Relaxed surfaces of IrO3 (Fd-3m)

Miller indices refer to the conventional cell with roughly a = 9.8 Å. A slab's termination, or an adsorbate's site, needn't be the most stable one. Unless it was free, the lattice is the bulk crystal's, which may come from another functional.

A (100) slab (12 Ir and 36 O atoms), relaxed in r2SCAN:
48
Lattice="7.0884 0 0 0 7.0884 0 0 0 29.3568" pbc="T T F"
O 4.219 -0.001 7.102
O 6.414 0.001 7.102
O 1.772 0 8.136
Ir 3.574 0 8.701
Ir 7.059 0 8.701
O 5.316 0 9.502
O 0.255 1.534 9.633
O 3.289 1.534 9.632
O 0.255 5.554 9.632
O 3.29 5.555 9.633
O 1.772 3.544 10.223
Ir 1.772 1.82 10.927
Ir 1.772 5.269 10.927
O 1.772 0 11.361
O 0.389 2.175 12.162
O 3.155 2.175 12.162
O 0.389 4.914 12.162
O 3.155 4.914 12.162
O 5.316 3.544 12.731
Ir 3.548 3.544 13.415
Ir 7.084 3.544 13.415
O 1.772 3.544 14.034
O 3.967 2.195 14.678
O 6.665 2.195 14.678
O 3.968 4.893 14.678
O 6.665 4.893 14.678
O 5.316 0 15.323
Ir 5.316 1.776 15.942
Ir 5.316 5.312 15.942
O 5.316 3.544 16.626
O 3.947 1.383 17.195
O 6.686 1.383 17.195
O 3.947 5.705 17.195
O 6.686 5.706 17.195
O 1.772 0 17.995
Ir 3.592 0 18.429
Ir 7.041 0 18.429
O 5.316 0 19.133
O 0.238 1.517 19.725
O 3.306 1.517 19.724
O 0.239 5.571 19.724
O 3.306 5.571 19.725
O 1.772 3.544 19.855
Ir 1.772 1.801 20.656
Ir 1.772 5.287 20.656
O 1.772 0 21.221
O 1.773 2.447 22.255
O 1.771 4.641 22.255

A (100) slab (12 Ir and 36 O atoms), relaxed in r2SCAN with the first 21 atoms held:
48
Lattice="7.0884 0 0 0 7.0884 0 0 0 28.7698" pbc="T T F"
O 1.772 0 11.585
O 0.415 2.187 12.172
O 3.129 2.187 12.172
O 0.415 4.901 12.172
O 3.129 4.901 12.172
O 5.316 3.544 12.759
Ir 0 3.544 13.425
Ir 3.544 3.544 13.425
O 1.772 3.544 14.091
O 3.959 2.187 14.678
O 6.673 2.187 14.678
O 3.959 4.901 14.678
O 6.673 4.901 14.678
O 5.316 0 15.266
Ir 5.316 1.772 15.931
Ir 5.316 5.316 15.931
O 5.316 3.544 16.597
O 3.959 1.357 17.185
O 6.673 1.357 17.185
O 3.959 5.731 17.185
O 6.673 5.731 17.185
O 4.08 1.349 7.303
O 6.553 1.349 7.303
O 4.08 5.739 7.303
O 6.553 5.739 7.303
O 1.772 0 7.632
Ir 3.613 0 8.289
Ir 7.02 0 8.289
O 5.316 0 9.202
O 0.459 1.307 9.654
O 3.086 1.307 9.654
O 0.459 5.782 9.654
O 3.086 5.782 9.654
O 1.772 3.544 10.29
Ir 1.772 1.766 10.908
Ir 1.772 5.322 10.908
O 1.772 0 17.985
Ir 3.597 0 18.436
Ir 7.035 0 18.436
O 5.316 0 19.15
O 0.211 1.432 19.794
O 3.333 1.432 19.794
O 0.211 5.656 19.794
O 3.333 5.656 19.794
Ir 1.772 1.67 20.694
Ir 1.772 5.418 20.694
O 1.772 3.544 21.126
O 1.772 0 21.613

A (110) slab (12 Ir and 36 O atoms), relaxed in r2SCAN with the first 22 atoms held:
48
Lattice="7.0884 0 0 0 10.0246 0 0 0 24.9527" pbc="T T F"
O 0.415 3.759 10.704
O 3.129 3.759 10.704
O 3.959 6.265 10.704
O 6.673 6.265 10.704
Ir 1.772 2.506 11.119
Ir 5.316 7.518 11.119
O 0.415 1.253 11.534
O 3.129 1.253 11.534
O 3.959 8.771 11.534
O 6.673 8.771 11.534
Ir 0 0 12.891
Ir 3.544 0 12.891
O 5.316 0.666 12.891
O 1.772 3.172 12.891
O 5.316 6.852 12.891
O 1.772 9.359 12.891
O 0.415 1.253 14.248
O 3.129 1.253 14.248
O 3.959 8.771 14.248
O 6.673 8.771 14.248
Ir 1.772 2.506 14.664
Ir 5.316 7.518 14.664
O 1.778 1.694 6.282
O 5.322 8.33 6.282
Ir 1.772 2.621 7.711
Ir 5.317 7.403 7.711
O 0.319 3.714 7.909
O 3.224 3.715 7.912
O 3.864 6.31 7.909
O 6.769 6.31 7.912
O 1.772 1.734 9.304
O 5.317 4.388 9.265
O 1.773 5.637 9.265
O 5.316 8.291 9.304
Ir 0.002 5.012 9.366
Ir 3.546 5.013 9.366
O 3.2 3.816 14.828
O 6.744 6.208 14.828
O 0.158 3.542 15.072
O 3.703 6.483 15.072
O 5.237 4.33 15.994
O 1.693 5.695 15.994
Ir 3.498 5.028 16.147
Ir 7.042 4.996 16.147
O 1.931 2.264 16.387
O 5.475 7.761 16.387
O 7.018 4.925 17.839
O 3.474 5.099 17.839

A (111) slab (16 Ir and 48 O atoms), relaxed in r2SCAN with the first 26 atoms held:
64
Lattice="7.0884 0 0 0 12.2775 0 0 0 25.8954" pbc="T T F"
Ir 0 0 11.116
Ir 3.544 0 11.116
Ir 1.772 3.069 11.116
Ir 0 6.139 11.116
Ir 3.544 6.139 11.116
Ir 5.316 9.208 11.116
O 0.415 1.807 11.501
O 3.129 1.807 11.501
O 5.316 5.595 11.501
O 3.959 7.945 11.501
O 6.673 7.945 11.501
O 1.772 11.734 11.501
O 1.772 3.549 12.948
O 0.415 5.899 12.948
O 3.129 5.899 12.948
O 5.316 9.688 12.948
O 3.959 12.038 12.948
O 6.673 12.038 12.948
Ir 1.772 5.116 14.01
Ir 5.316 11.254 14.01
O 5.316 0.544 15.073
O 0.415 4.332 15.073
O 3.129 4.332 15.073
O 1.772 6.683 15.073
O 3.959 10.471 15.073
O 6.673 10.471 15.073
O 5.314 7.111 6.685
O 1.773 1.855 6.91
O 1.767 11.557 7.355
Ir 1.77 0.785 8.248
Ir 5.31 7.175 8.383
O 0.268 0.203 9.142
O 3.265 0.18 9.144
O 3.898 6.35 9.193
O 6.732 6.375 9.203
O 5.307 8.81 9.183
O 1.777 2.348 9.371
O 5.313 0.55 10.71
O 0.415 4.329 10.701
O 3.125 4.328 10.695
O 1.774 6.685 10.699
O 3.953 10.472 10.711
O 6.682 10.472 10.708
O 6.631 2.315 16.097
O 0.415 8.383 16.53
O 1.886 10.774 16.552
O 4.022 2.25 16.837
O 5.287 4.616 16.801
Ir 5.484 1.067 16.886
Ir 7.048 3.977 16.886
Ir 3.465 4.062 16.85
Ir 1.753 7.061 16.89
O 3.072 8.429 16.926
Ir 0.134 10.196 16.907
Ir 3.683 10.249 16.891
O 6.822 12.09 17.209
O 1.759 3.44 17.287
O 0.473 5.827 17.383
O 3.138 5.844 17.373
O 5.348 9.612 17.359
O 4.138 11.964 17.414
O 6.035 1.874 18.621
O 6.642 3.085 18.622
O 0.419 10.029 18.618

A (211) slab (20 Ir and 60 O atoms), relaxed in r2SCAN:
80
Lattice="7.0884 0 0 0 17.363 0 0 0 24.5513" pbc="T T F"
O 5.241 5.26 6.841
O 0.808 14.457 6.873
O 2.941 11.04 7.506
O 3.033 15.668 7.473
O 0.361 11.416 7.59
Ir 1.67 14.394 8.331
Ir 5.283 5.833 8.443
Ir 4.291 16.488 8.436
O 5.344 7.636 8.612
O 3.163 13.399 8.606
O 0.747 0.47 8.728
O 5.27 12.023 8.705
O 5.835 15.924 8.735
O 3.399 0.524 9.042
Ir 3.548 11.47 9.068
Ir 0.076 11.495 9.294
O 3.824 5.344 9.427
O 3.983 9.641 9.378
O 0.479 13.385 9.369
O 6.688 5.284 9.457
O 6.686 9.679 9.539
O 1.783 10.985 9.836
O 1.531 15.507 9.772
Ir 1.65 0.12 10.168
Ir 5.281 8.689 10.322
O 1.761 1.934 10.658
O 1.704 6.152 10.751
O 3.831 11.859 10.916
O 3.906 7.601 11.028
O 6.494 11.853 10.982
O 6.603 7.578 11.06
Ir 3.471 5.785 11.318
Ir 7.048 5.762 11.356
O 0.293 16.976 11.363
O 2.955 17.025 11.438
O 3.118 3.939 11.484
O 0.345 3.957 11.582
O 5.246 5.381 11.823
O 5.166 9.696 11.909
Ir 1.761 2.894 12.276
Ir 5.131 11.575 12.276
O 5.166 13.455 12.642
O 5.246 0.407 12.729
O 0.345 1.831 12.97
O 3.118 1.848 13.068
O 2.955 6.126 13.113
Ir 3.471 0.003 13.233
Ir 7.048 0.025 13.196
O 0.293 6.174 13.188
O 3.906 15.55 13.523
O 6.603 15.573 13.491
O 3.831 11.292 13.635
O 6.494 11.298 13.57
O 1.704 16.999 13.8
O 1.761 3.853 13.893
Ir 5.281 14.461 14.229
Ir 1.65 5.667 14.384
O 1.783 12.166 14.715
O 1.531 7.643 14.78
O 6.686 13.471 15.012
O 3.824 0.444 15.124
O 6.688 0.504 15.095
O 0.479 9.766 15.182
O 3.983 13.51 15.173
Ir 0.076 11.655 15.257
O 3.399 5.263 15.51
Ir 3.548 11.681 15.483
O 0.747 5.318 15.823
O 5.835 7.227 15.816
O 5.27 11.128 15.846
O 3.163 9.752 15.945
O 5.344 15.514 15.939
Ir 4.291 6.663 16.115
Ir 5.283 17.318 16.108
Ir 1.67 8.757 16.22
O 0.361 11.735 16.961
O 2.941 12.11 17.045
O 3.033 7.482 17.079
O 5.241 0.528 17.71
O 0.808 8.694 17.678

A (111) slab (32 Ir and 96 O atoms), relaxed in r2SCAN with the first 52 atoms held:
128
Lattice="14.1769 0 0 -7.0884 12.2775 0 0 0 26.9578" pbc="T T F"
O -1.772 3.549 11.885
O 5.316 3.549 11.885
O -3.129 5.899 11.885
O -0.415 5.899 11.885
O 3.959 5.899 11.885
O 6.673 5.899 11.885
O -5.316 9.688 11.885
O 1.772 9.688 11.885
O -6.673 12.038 11.885
O -3.959 12.038 11.885
O 0.415 12.038 11.885
O 3.129 12.038 11.885
Ir -1.772 5.116 12.948
Ir 5.316 5.116 12.948
Ir -5.316 11.254 12.948
Ir 1.772 11.254 12.948
O 1.772 0.544 14.01
O 8.861 0.544 14.01
O -0.415 4.332 14.01
O 3.959 4.332 14.01
O 6.673 4.332 14.01
O 11.048 4.332 14.01
O -1.772 6.683 14.01
O 5.316 6.683 14.01
O -3.959 10.471 14.01
O 0.415 10.471 14.01
O 3.129 10.471 14.01
O 7.504 10.471 14.01
O 0.415 2.286 15.457
O 3.129 2.286 15.457
O 7.504 2.286 15.457
O 10.218 2.286 15.457
O 1.772 4.636 15.457
O 8.861 4.636 15.457
O -3.129 8.425 15.457
O -0.415 8.425 15.457
O 3.959 8.425 15.457
O 6.673 8.425 15.457
O -1.772 10.775 15.457
O 5.316 10.775 15.457
Ir 1.772 1.023 15.842
Ir 8.861 1.023 15.842
Ir 0 4.093 15.842
Ir 3.544 4.093 15.842
Ir 7.088 4.093 15.842
Ir 10.633 4.093 15.842
Ir -1.772 7.162 15.842
Ir 5.316 7.162 15.842
Ir -3.544 10.231 15.842
Ir 0 10.231 15.842
Ir 3.544 10.231 15.842
Ir 7.088 10.231 15.842
Ir 12.405 1.023 7.618
O 10.903 0.156 7.985
O 13.907 0.156 7.985
O 12.405 2.757 7.985
O -3.971 7.158 8.347
O 0.427 7.158 8.347
O -4.647 8.329 8.347
O 1.103 8.329 8.347
O -2.448 12.138 8.347
O -1.096 12.138 8.347
O 1.842 0.461 9.588
O 8.791 0.461 9.588
O 3.956 4.33 9.648
O 6.676 4.33 9.648
O -0.452 4.434 9.588
O 11.084 4.434 9.588
O 5.316 6.686 9.648
O 3.023 10.452 9.588
O 7.61 10.452 9.588
O -1.772 6.84 9.707
O -3.823 10.392 9.707
O 0.279 10.392 9.707
Ir -1.772 3.175 10.007
Ir -6.997 12.225 10.007
Ir 3.453 12.225 10.007
Ir 5.316 3.11 10.092
Ir 3.579 6.119 10.092
Ir 7.054 6.119 10.092
Ir -3.539 6.271 10.087
Ir -0.005 6.271 10.087
Ir -5.199 9.146 10.087
Ir 1.655 9.146 10.087
Ir -3.432 12.207 10.087
Ir -0.112 12.207 10.087
O -0.428 1.799 10.207
O 3.982 1.784 10.152
O 6.65 1.784 10.152
O 11.061 1.799 10.207
O 1.764 5.626 10.152
O 8.869 5.626 10.152
O 3.098 7.937 10.152
O 7.535 7.937 10.152
O 5.316 11.749 10.207
O -3.979 7.934 10.838
O 0.435 7.934 10.838
O -1.772 11.757 10.838
O -3.154 5.905 16.204
O -0.391 5.905 16.204
O -5.323 9.663 16.204
O 1.779 9.663 16.204
O -3.942 12.056 16.204
O 0.398 12.056 16.204
O 5.316 3.546 16.254
O -1.772 3.561 16.272
O 3.957 5.9 16.254
O 6.675 5.9 16.254
O -6.662 12.031 16.272
O 3.118 12.031 16.272
O -1.772 7.67 17.52
O -3.104 9.977 17.52
O -0.44 9.977 17.52
O 1.778 1.435 17.761
O 8.854 1.435 17.761
O 0.36 3.892 17.761
O 3.193 3.89 17.769
O 7.44 3.89 17.769
O 10.273 3.892 17.761
O 5.316 7.568 17.769
O 3.898 10.02 17.761
O 6.735 10.02 17.761
Ir 1.774 3.071 18.573
Ir 8.858 3.071 18.573
Ir 5.316 9.205 18.573
O 1.736 3.048 20.273
O 8.897 3.048 20.273
O 5.316 9.25 20.273
